Relaxed structures: Fm-3m Pt(111) on Fd-3m PrMg2(111)

16 cells of Pt(111) on 3 of PrMg2(111), with [1-10] along [1-21]; the film is strained by −4.4% and −4.4% in the plane and +5.9% along its normal. The learned potential PET-MAD placed the film on the substrate, for up to three pairs of terminations. DFT then relaxed up to 6 Å on each side of the interface, with the rest of the substrate held and the rest of the film rigid, and the same atoms of each slab alone.

The interface (Mg36Pr18Pt96), relaxed in r2SCAN+rVV10:
150
Lattice="0 10.6418 0 -9.2161 -5.3209 0 0 0 40.32" pbc="T T F"
Mg -7.687 -4.436 6.505
Mg -6.157 -1.788 6.508
Mg -7.701 0.884 6.503
Mg -4.615 0.885 6.505
Mg -1.557 0.884 6.503
Mg -3.084 3.533 6.508
Mg -4.629 6.205 6.503
Mg -1.543 6.206 6.505
Mg -0.013 8.854 6.508
Pr -3.086 -1.78 8.316
Pr -6.158 3.541 8.316
Pr -0.014 3.541 8.316
Mg -3.077 1.768 8.97
Mg -6.149 7.089 8.97
Mg -0.005 7.089 8.97
Pr -6.15 0.003 9.517
Pr -0.006 0.003 9.517
Pr -3.078 5.324 9.517
Mg -7.68 -2.66 11.46
Mg -4.608 -2.66 11.46
Mg -3.072 0 11.46
Mg -7.68 2.661 11.46
Mg -4.608 2.66 11.46
Mg -1.536 2.661 11.46
Mg -6.144 5.321 11.46
Mg 0 5.321 11.46
Mg -1.536 7.981 11.46
Pr -6.144 0 13.341
Pr 0 0 13.341
Pr -3.072 5.321 13.341
Mg -3.072 -1.774 13.968
Mg -6.144 3.547 13.968
Mg 0 3.547 13.968
Pr -6.147 -3.546 14.63
Pr -3.09 1.797 14.624
Pr -0.031 7.102 14.625
Mg -4.642 -0.9 16.468
Mg -7.699 -0.841 16.469
Mg -6.132 1.764 16.472
Mg -0.05 1.763 16.472
Mg -7.687 4.471 16.472
Mg -4.573 4.464 16.478
Mg -1.592 4.468 16.471
Mg -3.083 7.05 16.472
Mg -1.52 9.749 16.475
Pr -6.312 -3.437 18.737
Pr -3.099 1.573 18.756
Pr -9.043 1.877 18.753
Mg -6.157 -0.004 19.104
Mg -0.004 0.016 19.125
Pr -5.957 3.671 19.448
Pr -0.236 3.664 19.44
Pr -3.059 8.633 19.449
Mg -3.092 5.327 19.471
Pt -5.338 -1.362 21.224
Pt -7.721 -0.024 21.236
Pt -5.377 1.363 21.237
Pt -5.229 6.562 21.223
Pt -0.905 6.572 21.241
Pt -0.777 1.365 21.269
Pt -3.069 2.804 21.254
Pt -7.641 5.303 21.262
Pt -0.792 9.29 21.258
Pt -7.611 -2.709 21.414
Pt -3.067 0.079 21.483
Pt -7.759 2.609 21.491
Pt -3.068 5.311 22.05
Pt -5.406 3.959 22.135
Pt -0.725 3.971 22.144
Pt -3.074 8.016 22.144
Pt -6.915 -1.348 23.81
Pt -4.619 -0.014 23.835
Pt -0.007 10.633 23.78
Pt -6.912 1.317 23.87
Pt -6.898 6.612 23.871
Pt -0.014 7.973 23.928
Pt -2.294 1.331 23.955
Pt -9.166 -2.731 24.228
Pt -4.661 -2.643 24.219
Pt -9.166 0.016 24.246
Pt -4.601 2.598 24.213
Pt -6.978 3.977 24.235
Pt -2.277 -1.277 24.264
Pt -2.301 3.954 24.323
Pt -4.629 5.335 24.33
Pt -2.269 6.66 24.332
Pt -6.047 0.127 26.303
Pt -8.341 -3.874 26.502
Pt -6.066 -2.52 26.493
Pt -1.428 0.134 26.495
Pt -3.739 1.442 26.506
Pt -8.329 1.469 26.49
Pt -8.363 4.127 26.519
Pt -8.318 -1.205 26.573
Pt -3.764 -1.175 26.595
Pt -6.053 2.772 26.602
Pt -1.425 2.768 26.6
Pt -3.747 4.11 26.64
Pt -6.072 5.468 26.589
Pt -1.418 5.452 26.637
Pt -3.757 6.807 26.641
Pt -1.414 8.12 26.578
Pt -7.463 -2.34 28.962
Pt -5.159 -1.01 28.962
Pt -7.463 0.32 28.962
Pt -2.855 0.32 28.962
Pt -5.159 1.651 28.962
Pt -0.551 1.651 28.962
Pt -7.463 2.981 28.962
Pt -2.855 2.981 28.962
Pt -5.159 4.311 28.962
Pt -0.551 4.311 28.962
Pt -7.463 5.641 28.962
Pt -2.855 5.641 28.962
Pt -5.159 6.972 28.962
Pt -0.551 6.972 28.962
Pt -2.855 8.302 28.962
Pt -0.551 9.632 28.962
Pt -9 -5.005 31.357
Pt -6.696 -3.674 31.357
Pt -9 -2.344 31.357
Pt -4.392 -2.344 31.357
Pt -6.696 -1.014 31.357
Pt -2.088 -1.014 31.357
Pt -9 0.316 31.357
Pt -4.392 0.316 31.357
Pt -6.696 1.646 31.357
Pt -2.088 1.647 31.357
Pt -9 2.977 31.357
Pt -4.392 2.977 31.357
Pt -6.696 4.307 31.357
Pt -2.088 4.307 31.357
Pt -4.392 5.637 31.357
Pt -2.088 6.967 31.357
Pt -8.234 -3.673 33.804
Pt -5.93 -2.343 33.804
Pt -8.234 -1.012 33.804
Pt -3.626 -1.012 33.804
Pt -5.93 0.318 33.804
Pt -1.322 0.318 33.804
Pt -8.234 1.648 33.804
Pt -3.626 1.648 33.804
Pt -5.93 2.978 33.804
Pt -1.322 2.978 33.804
Pt -8.234 4.308 33.804
Pt -3.626 4.308 33.804
Pt -5.93 5.639 33.804
Pt -1.322 5.639 33.804
Pt -3.626 6.969 33.804
Pt -1.322 8.299 33.804

The strained slab of Fm-3m Pt(111) alone (Pt96), relaxed in r2SCAN+rVV10:
96
Lattice="0 10.6418 0 -9.2161 -5.3209 0 0 0 25.6" pbc="T T F"
Pt -8.467 -4.162 6.776
Pt -6.163 -2.832 6.776
Pt -8.467 -1.502 6.776
Pt -3.859 -1.502 6.776
Pt -6.163 -0.171 6.776
Pt -1.555 -0.171 6.776
Pt -8.467 1.159 6.776
Pt -3.859 1.159 6.776
Pt -6.163 2.489 6.776
Pt -1.555 2.489 6.776
Pt -8.467 3.819 6.776
Pt -3.859 3.819 6.776
Pt -6.163 5.15 6.776
Pt -1.555 5.149 6.776
Pt -3.859 6.48 6.776
Pt -1.555 7.81 6.776
Pt -7.423 -2.355 9.207
Pt -5.119 -1.025 9.207
Pt -7.423 0.305 9.207
Pt -2.815 0.305 9.207
Pt -5.119 1.636 9.207
Pt -0.511 1.636 9.207
Pt -7.423 2.966 9.207
Pt -2.815 2.966 9.207
Pt -5.119 4.296 9.207
Pt -0.511 4.296 9.207
Pt -7.423 5.626 9.207
Pt -2.815 5.626 9.207
Pt -5.119 6.957 9.207
Pt -0.511 6.956 9.207
Pt -2.815 8.287 9.207
Pt -0.51 9.617 9.207
Pt -8.611 -4.416 11.612
Pt -6.307 -3.086 11.612
Pt -8.611 -1.756 11.612
Pt -4.003 -1.756 11.611
Pt -6.307 -0.426 11.611
Pt -1.699 -0.426 11.612
Pt -8.611 0.905 11.612
Pt -4.003 0.904 11.611
Pt -6.307 2.235 11.612
Pt -1.699 2.235 11.612
Pt -8.611 3.565 11.612
Pt -4.003 3.565 11.612
Pt -6.307 4.895 11.612
Pt -1.699 4.895 11.612
Pt -4.003 6.225 11.612
Pt -1.699 7.556 11.612
Pt -7.566 -2.608 14.02
Pt -5.263 -1.278 14.02
Pt -7.566 0.052 14.02
Pt -2.958 0.052 14.02
Pt -5.263 1.382 14.02
Pt -0.654 1.382 14.02
Pt -7.566 2.713 14.02
Pt -2.958 2.713 14.02
Pt -5.263 4.043 14.02
Pt -0.654 4.043 14.02
Pt -7.566 5.373 14.02
Pt -2.958 5.373 14.02
Pt -5.263 6.703 14.02
Pt -0.654 6.703 14.02
Pt -2.958 8.034 14.02
Pt -0.654 9.364 14.02
Pt -9.104 -2.612 16.414
Pt -6.8 -1.282 16.414
Pt -9.104 0.048 16.414
Pt -4.496 0.048 16.414
Pt -6.8 1.378 16.414
Pt -2.192 1.378 16.414
Pt -9.104 2.708 16.414
Pt -4.496 2.708 16.414
Pt -6.8 4.039 16.414
Pt -2.192 4.039 16.414
Pt -9.104 5.369 16.414
Pt -4.496 5.369 16.414
Pt -6.8 6.699 16.414
Pt -2.192 6.699 16.414
Pt -4.496 8.029 16.414
Pt -2.192 9.36 16.414
Pt -8.338 -3.941 18.862
Pt -6.034 -2.611 18.862
Pt -8.338 -1.281 18.862
Pt -3.73 -1.281 18.862
Pt -6.034 0.049 18.862
Pt -1.426 0.049 18.862
Pt -8.338 1.38 18.862
Pt -3.73 1.38 18.862
Pt -6.034 2.71 18.862
Pt -1.426 2.71 18.862
Pt -8.338 4.04 18.862
Pt -3.73 4.04 18.862
Pt -6.034 5.37 18.862
Pt -1.426 5.37 18.862
Pt -3.73 6.7 18.862
Pt -1.426 8.031 18.862

The interface (Mg36Pr18Pt96), relaxed in r2SCAN+rVV10:
150
Lattice="0 10.6418 0 -9.2161 -5.3209 0 0 0 40.32" pbc="T T F"
Pr -3.081 1.764 6.526
Pr -6.153 7.085 6.526
Pr -0.009 7.085 6.526
Mg -6.151 -0.005 6.861
Mg -3.079 5.316 6.861
Mg -0.007 10.637 6.861
Pr -9.214 -1.773 7.628
Pr -3.07 -1.773 7.628
Pr -6.142 3.548 7.628
Mg -7.681 -4.435 9.476
Mg -6.143 -1.775 9.476
Mg -7.683 0.883 9.481
Mg -4.609 0.886 9.476
Mg -1.539 0.883 9.481
Mg -9.215 3.546 9.476
Mg -3.071 3.546 9.476
Mg -4.611 6.204 9.481
Mg -1.537 6.207 9.476
Pr -3.072 -1.774 11.374
Pr -6.144 3.547 11.374
Pr 0 3.547 11.374
Mg -6.144 -3.547 12.001
Mg -3.072 1.774 12.001
Mg 0 7.095 12.001
Pr -6.144 0 12.628
Pr 0 0 12.628
Pr -3.072 5.321 12.628
Mg -7.68 -2.66 14.509
Mg -4.608 -2.66 14.509
Mg -3.072 0 14.509
Mg -7.68 2.661 14.509
Mg -4.608 2.66 14.509
Mg -1.536 2.661 14.509
Mg -6.144 5.321 14.509
Mg 0 5.321 14.509
Mg -1.536 7.981 14.509
Pr -6.194 -0.037 16.319
Pr -9.166 5.276 16.332
Pr -3.06 5.362 16.326
Mg -9.178 -1.748 17.006
Mg -6.205 3.565 17.006
Mg -3.087 8.799 16.998
Pr -3.087 1.758 17.557
Pr -6.158 7.072 18.458
Pr -0.014 7.072 18.524
Mg -4.514 -0.704 19.387
Mg -1.654 -0.705 19.384
Mg -5.924 1.732 19.392
Mg -0.252 1.736 19.386
Mg -4.488 4.211 19.395
Mg -1.674 4.222 19.401
Mg -7.606 -0.876 19.573
Mg -7.754 4.473 19.584
Mg -3.108 7.012 19.575
Pt -3.085 1.734 20.582
Pt -7.682 -3.593 21.2
Pt -5.402 -2.278 21.194
Pt -7.707 1.725 21.229
Pt -5.395 5.734 21.212
Pt -0.779 8.369 21.216
Pt -0.779 5.726 21.267
Pt -3.09 -0.936 21.625
Pt -0.783 0.393 21.636
Pt -0.786 3.05 21.636
Pt -5.391 3.054 21.625
Pt -5.389 0.393 21.652
Pt -3.093 4.382 21.665
Pt -7.704 -0.938 22.022
Pt -7.689 4.379 22.036
Pt -3.082 7.056 22.026
Pt 0.001 7.067 23.884
Pt -2.315 0.424 24.004
Pt -4.593 1.74 24.01
Pt -2.31 3.059 24.01
Pt -9.214 -3.577 24.069
Pt -6.898 -2.264 24.138
Pt -4.609 -0.92 24.052
Pt -4.609 4.405 24.079
Pt -4.629 7.067 24.141
Pt -6.908 0.434 24.186
Pt -6.897 3.054 24.189
Pt -0.023 4.411 24.186
Pt -6.904 5.748 24.15
Pt -2.288 5.719 24.185
Pt -2.286 8.412 24.193
Pt -0.022 9.729 24.186
Pt -8.295 -4.625 26.548
Pt -5.984 -3.307 26.502
Pt -3.682 -1.963 26.547
Pt -5.97 -0.642 26.546
Pt -1.378 -0.635 26.536
Pt -8.29 0.697 26.522
Pt -3.674 0.69 26.456
Pt -5.971 2.016 26.538
Pt -1.384 2.017 26.479
Pt -3.671 3.338 26.485
Pt -5.97 4.674 26.546
Pt -1.376 4.673 26.537
Pt -1.362 7.338 26.525
Pt -8.285 -1.971 26.57
Pt -8.287 3.345 26.551
Pt -3.676 6.01 26.573
Pt -7.353 -3.023 28.937
Pt -5.049 -1.693 28.937
Pt -7.353 -0.362 28.937
Pt -2.745 -0.362 28.937
Pt -5.049 0.968 28.937
Pt -0.441 0.968 28.937
Pt -7.353 2.298 28.937
Pt -2.745 2.298 28.937
Pt -5.049 3.628 28.937
Pt -0.441 3.628 28.937
Pt -7.353 4.958 28.937
Pt -2.745 4.958 28.937
Pt -5.049 6.289 28.937
Pt -0.441 6.289 28.937
Pt -2.745 7.619 28.937
Pt -0.441 8.949 28.937
Pt -8.89 -3.027 31.331
Pt -6.586 -1.697 31.331
Pt -8.89 -0.367 31.331
Pt -4.282 -0.367 31.331
Pt -6.586 0.963 31.331
Pt -1.978 0.963 31.331
Pt -8.89 2.294 31.331
Pt -4.282 2.294 31.331
Pt -6.586 3.624 31.331
Pt -1.978 3.624 31.331
Pt -8.89 4.954 31.331
Pt -4.282 4.954 31.331
Pt -6.586 6.284 31.331
Pt -1.978 6.284 31.331
Pt -4.282 7.615 31.331
Pt -1.978 8.945 31.331
Pt -8.124 -4.356 33.779
Pt -5.82 -3.026 33.779
Pt -8.124 -1.695 33.779
Pt -3.516 -1.696 33.779
Pt -5.82 -0.365 33.779
Pt -1.212 -0.365 33.779
Pt -8.124 0.965 33.779
Pt -3.516 0.965 33.779
Pt -5.82 2.295 33.779
Pt -1.212 2.295 33.779
Pt -8.124 3.625 33.779
Pt -3.516 3.625 33.779
Pt -5.82 4.956 33.779
Pt -1.212 4.956 33.779
Pt -3.516 6.286 33.779
Pt -1.212 7.616 33.779
